Relaxed structures: P-3m1 La2O2S(01-11) on P42/mnm TiO2(100)

3 cells of La2O2S(01-11) on 7 of TiO2(100), with [1-101] along [02-1]; the film is strained by +5.0% and −4.0% in the plane and −0.5% along its normal. The learned potential PET-MAD placed the film on the substrate, for up to three pairs of terminations. DFT then relaxed up to 6 Å on each side of the interface, with the rest of the substrate held and the rest of the film rigid, and the same atoms of each slab alone.

The interface (36 La, 148 O, 18 S and 56 Ti atoms), relaxed in r2SCAN+rVV10:
258
Lattice="2.9574 9.175 0 -8.8722 4.5875 0 0 0 50.4" pbc="T T F"
O -2.959 1.715 6.954
O -0.002 1.715 6.954
O -5.917 6.302 6.954
O -2.959 6.302 6.954
O -0.002 6.302 6.954
O -5.917 10.89 6.954
O -2.959 10.89 6.954
Ti -1.482 2.211 7.929
Ti -7.397 6.798 7.929
Ti -4.44 6.799 7.929
Ti -1.482 6.798 7.929
Ti 1.475 6.798 7.929
Ti -4.44 11.386 7.929
Ti -1.482 11.386 7.929
O -5.912 3.413 8.711
O -2.955 3.413 8.711
O 0.003 3.413 8.711
O -5.912 8 8.711
O -2.955 8 8.711
O 0.003 8 8.711
O -5.912 12.588 8.711
O -1.478 1.005 9.298
O -7.393 5.592 9.298
O -4.435 5.592 9.298
O -1.478 5.592 9.298
O 1.48 5.592 9.298
O -4.435 10.18 9.298
O -1.478 10.18 9.298
Ti -5.925 4.555 10.171
Ti -2.967 4.555 10.171
Ti -0.01 4.555 10.171
Ti -5.925 9.142 10.171
Ti -2.967 9.142 10.171
Ti -0.01 9.142 10.171
Ti 2.948 9.142 10.171
O -4.437 3.74 11.066
O -1.479 3.74 11.066
O -7.394 8.327 11.066
O -4.437 8.327 11.066
O -1.479 8.327 11.066
O 1.478 8.327 11.066
O -4.437 12.915 11.066
O 0 1.45 11.58
O -5.914 6.037 11.58
O -2.957 6.037 11.58
O 0 6.037 11.58
O -5.914 10.625 11.58
O -2.957 10.625 11.58
O 0 10.625 11.58
Ti -4.436 2.294 12.485
Ti -1.479 2.294 12.485
Ti -7.394 6.881 12.485
Ti -4.436 6.881 12.485
Ti -1.479 6.881 12.485
Ti 1.479 6.881 12.485
Ti -4.436 11.469 12.485
O -5.915 3.192 13.383
O -2.957 3.192 13.383
O 0 3.192 13.383
O -5.915 7.779 13.383
O -2.957 7.779 13.383
O 0 7.779 13.383
O -5.915 12.367 13.383
O -1.479 0.898 13.88
O -7.394 5.485 13.88
O -4.436 5.485 13.88
O -1.479 5.485 13.88
O 1.479 5.485 13.88
O -4.436 10.073 13.88
O -1.479 10.073 13.88
Ti 0 0 14.778
Ti -5.915 4.588 14.778
Ti -2.957 4.588 14.778
Ti 0 4.588 14.778
Ti -5.915 9.175 14.778
Ti -2.957 9.175 14.778
Ti 0 9.175 14.778
O -4.436 3.689 15.676
O -1.479 3.689 15.676
O -7.394 8.277 15.676
O -4.436 8.277 15.676
O -1.479 8.277 15.676
O 1.479 8.277 15.676
O -4.436 12.864 15.676
O 0 1.396 16.174
O -5.915 5.983 16.174
O -2.957 5.983 16.174
O 0 5.983 16.174
O -5.915 10.571 16.174
O -2.957 10.571 16.174
O 0 10.571 16.174
Ti -4.436 2.294 17.072
Ti -1.479 2.294 17.072
Ti -7.394 6.881 17.072
Ti -4.436 6.881 17.072
Ti -1.479 6.881 17.072
Ti 1.479 6.881 17.072
Ti -4.436 11.469 17.072
O -5.915 3.192 17.97
O -2.957 3.192 17.97
O 0 3.192 17.97
O -5.915 7.779 17.97
O -2.957 7.779 17.97
O 0 7.779 17.97
O -5.915 12.367 17.97
O -1.479 0.898 18.468
O -7.394 5.485 18.468
O -4.436 5.485 18.468
O -1.479 5.485 18.468
O 1.479 5.485 18.468
O -4.436 10.073 18.468
O -1.479 10.073 18.468
Ti 0 0 19.366
Ti -5.915 4.588 19.366
Ti -2.957 4.588 19.366
Ti 0 4.588 19.366
Ti -5.915 9.175 19.366
Ti -2.957 9.175 19.366
Ti 0 9.175 19.366
O -4.442 3.721 20.233
O -1.478 3.703 20.252
O -7.392 8.312 20.269
O -4.433 8.308 20.257
O -1.484 8.29 20.271
O 1.475 8.31 20.256
O -4.435 12.909 20.259
O -2.992 10.607 20.748
O 0.01 1.428 20.808
O -5.924 6.03 20.796
O -2.942 5.997 20.797
O -0.008 5.982 20.806
O -5.917 10.599 20.805
O 0.004 10.584 20.764
Ti -1.49 2.252 21.648
Ti -1.433 6.815 21.645
Ti -1.549 11.415 21.582
Ti -7.397 6.863 21.717
Ti -4.433 6.872 21.657
Ti -4.517 11.558 21.741
Ti 1.546 6.88 21.767
O -2.987 3.288 22.423
O -5.903 3.321 22.511
O -0.031 7.865 22.519
O -5.936 12.46 22.537
O 0.003 3.296 22.569
O -5.89 7.912 22.583
O -2.938 7.861 22.576
O -4.423 5.705 23.07
O -4.415 10.27 23.135
O -1.52 10.279 23.055
O -1.537 1.104 23.151
O -7.385 5.715 23.177
O -1.437 5.666 23.234
O 1.485 5.656 23.19
Ti -2.949 4.474 23.769
Ti -0.014 9.133 23.823
Ti -5.91 4.546 23.892
Ti -5.896 9.139 23.937
Ti -2.957 9.141 23.852
Ti -0.05 4.431 24.023
Ti -0.041 0.241 24.304
O -1.566 3.684 24.75
O -4.38 4.09 24.835
O -7.315 3.899 24.868
O 1.284 8.463 24.892
O -7.342 8.546 24.956
O -4.373 8.691 25.013
O -1.488 8.807 24.991
O -0.117 1.234 25.696
O -5.863 6.241 26.645
S -0.669 5.029 27.204
La 0.29 7.668 27.171
S -5.76 11.108 27.224
La -7.302 4.619 27.294
La -3.616 6.168 27.295
La -1.654 2.356 27.418
S -4.609 3.22 27.532
La -6.773 8.247 27.464
La -3.039 9.779 27.546
O -1.966 7.863 27.671
O 0.314 9.693 28.154
O 0.55 1.99 28.293
O -4.59 8.143 28.293
O -3.419 5.736 29.548
O -7.289 4.186 29.628
O 0.602 7.247 29.563
La -4.92 3.992 30.324
La -0.993 5.598 30.261
La -5.943 11.649 30.267
S -2.054 2.833 30.401
S -7.046 8.903 30.421
S -3.062 10.397 30.386
La -0.172 9.224 30.53
La -8.13 6.154 30.645
La -4.194 7.684 30.638
O -1.801 7.491 31.345
O 2.112 9.004 31.344
O -5.751 5.966 31.371
O -4.71 3.572 32.652
O -0.767 5.102 32.652
O -5.696 11.218 32.652
La -2.337 3.378 33.387
La -7.266 9.495 33.387
La -3.323 11.024 33.387
S 0.502 2.15 33.551
S -4.427 8.267 33.551
S -0.483 9.796 33.551
La -5.529 5.512 33.714
La -1.586 7.041 33.714
La 2.357 8.57 33.714
O -7.099 3.788 34.45
O -3.156 5.317 34.45
O 0.787 6.846 34.45
O -2.137 2.938 35.762
O -7.066 9.055 35.762
O -3.123 10.584 35.762
La 0.236 2.744 36.497
La -4.694 8.861 36.497
La -0.75 10.39 36.497
S -5.797 6.104 36.66
S -1.854 7.633 36.66
S 2.089 9.162 36.66
La -2.957 4.878 36.824
La 0.986 6.407 36.824
La -3.943 12.524 36.824
O -4.526 3.154 37.56
O -0.583 4.683 37.56
O -5.512 10.8 37.56
O 0.435 2.304 38.871
O -4.494 8.421 38.871
O -0.55 9.95 38.871
La -1.138 0.593 39.556
La -6.067 6.71 39.556
La -2.124 8.239 39.556
S -7.164 3.943 39.73
S -3.22 5.472 39.73
S 0.723 7.001 39.73
La -4.319 2.713 39.954
La -0.376 4.243 39.954
La -5.305 10.359 39.954
O -1.951 2.523 40.663
O -6.88 8.64 40.663
O -2.937 10.169 40.663
O -5.841 6.247 41.848
O -1.898 7.776 41.848
O 2.045 9.305 41.848
La -7.437 4.561 42.566
La -3.494 6.09 42.566
La 0.449 7.619 42.566
La -1.704 2.044 42.994
S -4.604 3.364 42.976
S -0.661 4.893 42.976
La -6.633 8.161 42.994
La -2.69 9.69 42.994
S -5.59 11.009 42.976
O -8.211 6.446 43.483
O -4.268 7.975 43.483
O -0.324 9.504 43.483

The strained slab of P-3m1 La2O2S(01-11) alone (36 La, 36 O and 18 S atoms), relaxed in r2SCAN+rVV10:
90
Lattice="2.9574 9.175 0 -8.8722 4.5875 0 0 0 30.24" pbc="T T F"
O -6.039 6.535 6.709
O -2.097 8.065 6.709
O 1.846 9.594 6.709
S -4.72 3.508 7.235
La -7.617 4.819 7.209
S -0.777 5.037 7.236
La -3.674 6.348 7.209
La 0.269 7.877 7.209
S -5.706 11.154 7.235
La -1.891 2.314 7.624
La -6.82 8.431 7.625
La -2.877 9.96 7.624
O 0.457 2.149 8.351
O -4.473 8.266 8.351
O -0.53 9.795 8.351
O -7.366 4.323 9.533
O -3.424 5.852 9.534
O 0.52 7.381 9.534
La -4.996 4.133 10.254
La -1.053 5.662 10.254
La -5.982 11.779 10.254
S -2.151 2.904 10.477
S -7.08 9.02 10.477
S -3.137 10.549 10.477
La -8.182 6.257 10.649
La -4.239 7.786 10.649
La -0.296 9.315 10.649
O -5.814 6.058 11.348
O -1.87 7.587 11.348
O 2.074 9.117 11.349
O -4.784 3.707 12.664
O -0.841 5.236 12.664
O -5.77 11.353 12.664
La -2.411 3.513 13.4
La 1.532 5.042 13.4
La -3.397 11.159 13.4
S 0.428 2.285 13.563
S -4.501 8.402 13.563
S -0.558 9.931 13.563
La -5.604 5.647 13.727
La -1.66 7.176 13.727
La 2.283 8.705 13.727
O -7.173 3.923 14.463
O -3.23 5.452 14.463
O 0.713 6.981 14.463
O -2.211 3.073 15.774
O -7.14 9.19 15.774
O -3.197 10.719 15.774
La 0.161 2.879 16.51
La -4.768 8.996 16.51
La -0.824 10.525 16.51
S -5.871 6.239 16.673
S -1.928 7.768 16.673
S 2.015 9.297 16.673
La -3.031 5.013 16.837
La 0.912 6.542 16.837
La -4.017 12.659 16.837
O -4.6 3.289 17.573
O -0.657 4.818 17.573
O -5.586 10.935 17.573
O 0.361 2.439 18.884
O -4.568 8.556 18.884
O -0.625 10.085 18.884
La -1.212 0.728 19.568
La -6.141 6.845 19.568
La -2.198 8.374 19.568
S -7.238 4.077 19.742
S -3.294 5.607 19.742
S 0.649 7.136 19.742
La -4.394 2.848 19.967
La -0.45 4.377 19.967
La -5.379 10.494 19.967
O -2.025 2.658 20.676
O -6.954 8.775 20.676
O -3.011 10.304 20.676
O -5.915 6.381 21.861
O -1.972 7.911 21.861
O 1.971 9.44 21.861
La -7.511 4.695 22.579
La -3.568 6.225 22.579
La 0.375 7.754 22.579
La -1.778 2.179 23.007
S -4.678 3.498 22.989
S -0.735 5.028 22.989
La -6.707 8.296 23.007
La -2.764 9.825 23.007
S -5.664 11.144 22.989
O 0.587 1.993 23.496
O -4.342 8.11 23.496
O -0.399 9.639 23.496
